Relaxed structures: Sr4MnSnO8

In Sr4MnSnO8, one O atom in 16 (next to 1 Sn) was replaced by N, P or Se. All runs used one cell of 28 atoms, in which the atoms and the lattice relaxed.

Sr4MnSnO8 (P4/mmm), spin-polarized, not the ground state, relaxed in r2SCAN:
{"group": "P4/mmm", "cell": {"a": 3.937, "c": 12.539}, "sites": [["Mn", "1a", 0, 0, 0], ["O", "2e", 0, 0.5, 0.5], ["O", "2f", 0, 0.5, 0], ["O", "2g", 0, 0, 0.1514], ["O", "2h", 0.5, 0.5, 0.3331], ["Sn", "1d", 0.5, 0.5, 0.5], ["Sr", "2g", 0, 0, 0.3471], ["Sr", "2h", 0.5, 0.5, 0.1381]]}

Sr4MnSnO8 (P4/mmm), spin-polarized, not the ground state, relaxed in PBEsol:
{"group": "P4/mmm", "cell": {"a": 3.927, "c": 12.436}, "sites": [["Mn", "1a", 0, 0, 0], ["O", "2e", 0, 0.5, 0.5], ["O", "2f", 0, 0.5, 0], ["O", "2g", 0, 0, 0.1517], ["O", "2h", 0.5, 0.5, 0.3315], ["Sn", "1d", 0.5, 0.5, 0.5], ["Sr", "2g", 0, 0, 0.3467], ["Sr", "2h", 0.5, 0.5, 0.1374]]}

N substituting for O (next to 1 Sn) in Sr4MnSnO8 (P4/mmm), 1 in 16, spin-polarized, not the ground state, relaxed in r2SCAN:
28
Lattice="3.9473 3.9473 0 3.9473 -3.9473 0 0 -3.9473 -12.5987" pbc="T T T"
Sr 1.974 -1.974 -10.953
Sr 5.921 -1.974 -10.864
O 3.947 -3.947 -10.699
O 3.947 0 -10.699
N 1.974 -1.974 -8.403
O 5.921 -1.974 -8.389
Sr 3.947 -3.947 -8.233
Sr 3.947 0 -8.233
O 3.95 -1.974 -6.283
Sn 5.921 -1.974 -6.288
O 1.974 0.003 -6.283
O 5.921 -0.003 -6.283
O 3.944 1.974 -6.283
Sn 1.974 -1.974 -6.24
Sr 3.947 -3.947 -4.357
Sr 3.947 0 -4.357
O 1.974 -1.974 -4.175
O 5.921 -1.974 -4.191
O 3.947 -3.947 -1.913
O 3.947 0 -1.913
Sr 1.974 -1.974 -1.725
Sr 5.921 -1.974 -1.748
Mn 3.947 -3.947 -0.01
O 3.944 -1.974 -0.013
O 1.974 -0.003 -0.013
Mn 3.947 0 -0.01
O 5.921 0.003 -0.013
O 3.95 1.974 -0.013

N substituting for O (next to 1 Sn) in Sr4MnSnO8 (P4/mmm), 1 in 16, spin-polarized, not the ground state, relaxed in PBEsol:
28
Lattice="3.9366 3.9366 0 3.9366 -3.9366 0 0 -3.9366 -12.4838" pbc="T T T"
Sr 1.968 -1.968 -10.849
Sr 5.905 -1.968 -10.768
O 3.937 -3.937 -10.606
O 3.937 0 -10.606
N 1.968 -1.968 -8.353
O 5.905 -1.968 -8.334
Sr 3.937 -3.937 -8.158
Sr 3.937 0 -8.158
Sn 1.968 -1.968 -6.209
O 3.942 -1.968 -6.214
Sn 5.905 -1.968 -6.23
O 1.968 0.005 -6.214
O 5.905 -0.005 -6.214
O 3.931 1.968 -6.214
Sr 3.937 -3.937 -4.325
Sr 3.937 0 -4.325
O 1.968 -1.968 -4.126
O 5.905 -1.968 -4.125
O 3.937 -3.937 -1.892
O 3.937 0 -1.892
Sr 1.968 -1.968 -1.712
Sr 5.905 -1.968 -1.727
Mn 3.937 -3.937 -0.009
O 3.932 -1.968 -0.013
O 1.968 -0.005 -0.013
Mn 3.937 0 -0.009
O 5.905 0.005 -0.013
O 3.941 1.968 -0.013

P substituting for O (next to 1 Sn) in Sr4MnSnO8 (P4/mmm), 1 in 16, spin-polarized, not the ground state, relaxed in r2SCAN:
28
Lattice="3.9808 3.9808 0 3.9808 -3.9808 0 0 -3.9808 -12.9074" pbc="T T T"
Sr 1.99 -1.99 -11.503
O 3.981 -3.981 -11.073
Sr 5.971 -1.99 -11.143
O 3.981 0 -11.073
P 1.99 -1.99 -8.777
O 5.971 -1.99 -8.485
Sr 3.981 -3.981 -8.35
Sr 3.981 0 -8.35
Sn 5.971 -1.99 -6.364
O 3.985 -1.99 -6.326
O 1.99 0.004 -6.326
O 5.971 -0.004 -6.326
O 3.977 1.99 -6.326
Sn 1.99 -1.99 -6.232
Sr 3.981 -3.981 -4.417
Sr 3.981 0 -4.417
O 5.971 -1.99 -4.259
O 1.99 -1.99 -4.205
O 3.981 -3.981 -1.974
O 3.981 0 -1.974
Sr 1.99 -1.99 -1.759
Sr 5.971 -1.99 -1.844
Mn 3.981 -3.981 -0.064
O 3.964 -1.99 -0.088
O 1.99 -0.017 -0.088
Mn 3.981 0 -0.064
O 5.971 0.017 -0.088
O 3.997 1.99 -0.088

P substituting for O (next to 1 Sn) in Sr4MnSnO8 (P4/mmm), 1 in 16, spin-polarized, not the ground state, relaxed in PBEsol:
28
Lattice="3.9702 3.9702 0 3.9702 -3.9702 0 0 -3.9702 -12.7689" pbc="T T T"
Sr 1.985 -1.985 -11.382
Sr 5.955 -1.985 -11.019
O 3.97 -3.97 -10.947
O 3.97 0 -10.947
P 1.985 -1.985 -8.691
O 5.955 -1.985 -8.433
Sr 3.97 -3.97 -8.296
Sr 3.97 0 -8.296
Sn 5.955 -1.985 -6.307
Sn 1.985 -1.985 -6.175
O 3.977 -1.985 -6.249
O 1.985 0.007 -6.249
O 5.955 -0.007 -6.249
O 3.964 1.985 -6.249
Sr 3.97 -3.97 -4.382
Sr 3.97 0 -4.382
O 5.955 -1.985 -4.189
O 1.985 -1.985 -4.139
O 3.97 -3.97 -1.944
O 3.97 0 -1.944
Sr 5.955 -1.985 -1.819
Sr 1.985 -1.985 -1.733
Mn 3.97 -3.97 -0.058
O 3.952 -1.985 -0.08
O 1.985 -0.018 -0.08
Mn 3.97 0 -0.058
O 5.955 0.018 -0.08
O 3.988 1.985 -0.08

Se substituting for O (next to 1 Sn) in Sr4MnSnO8 (P4/mmm), 1 in 16, spin-polarized, not the ground state, relaxed in r2SCAN:
28
Lattice="3.9598 3.9598 0 3.9598 -3.9598 0 0 -3.9598 -13.3066" pbc="T T T"
Sr 1.98 -1.98 -11.896
O 3.96 -3.96 -11.592
Sr 5.94 -1.98 -11.602
O 3.96 0 -11.592
Se 1.98 -1.98 -9.092
O 5.94 -1.98 -8.576
Sr 3.96 -3.96 -8.396
Sr 3.96 0 -8.396
O 3.948 -1.98 -6.473
Sn 5.94 -1.98 -6.486
O 1.98 -0.012 -6.473
O 5.94 0.012 -6.473
O 3.971 1.98 -6.473
Sn 1.98 -1.98 -6.32
Sr 3.96 -3.96 -4.478
Sr 3.96 0 -4.478
O 5.94 -1.98 -4.396
O 1.98 -1.98 -4.302
O 3.96 -3.96 -2.086
O 3.96 0 -2.086
Sr 5.94 -1.98 -1.912
Sr 1.98 -1.98 -1.835
O 3.949 -1.98 -0.172
O 1.98 -0.01 -0.172
O 5.94 0.01 -0.172
O 3.97 1.98 -0.172
Mn 3.96 -3.96 -0.135
Mn 3.96 0 -0.135

Se substituting for O (next to 1 Sn) in Sr4MnSnO8 (P4/mmm), 1 in 16, spin-polarized, not the ground state, relaxed in PBEsol:
28
Lattice="3.9585 3.9585 0 3.9585 -3.9585 0 0 -3.9585 -12.9864" pbc="T T T"
Sr 1.979 -1.979 -11.61
O 3.959 -3.959 -11.221
Sr 5.938 -1.979 -11.245
O 3.959 0 -11.221
Se 1.979 -1.979 -8.881
O 5.938 -1.979 -8.49
Sr 3.959 -3.959 -8.299
Sr 3.959 0 -8.299
O 3.952 -1.979 -6.356
Sn 5.938 -1.979 -6.379
O 1.979 -0.007 -6.356
O 5.938 0.007 -6.356
O 3.965 1.979 -6.356
Sn 1.979 -1.979 -6.205
Sr 3.959 -3.959 -4.394
Sr 3.959 0 -4.394
O 5.938 -1.979 -4.28
O 1.979 -1.979 -4.187
O 3.959 -3.959 -2.012
O 3.959 0 -2.012
Sr 5.938 -1.979 -1.855
Sr 1.979 -1.979 -1.76
Mn 3.959 -3.959 -0.084
O 3.945 -1.979 -0.129
O 1.979 -0.014 -0.129
Mn 3.959 0 -0.084
O 5.938 0.014 -0.129
O 3.972 1.979 -0.129
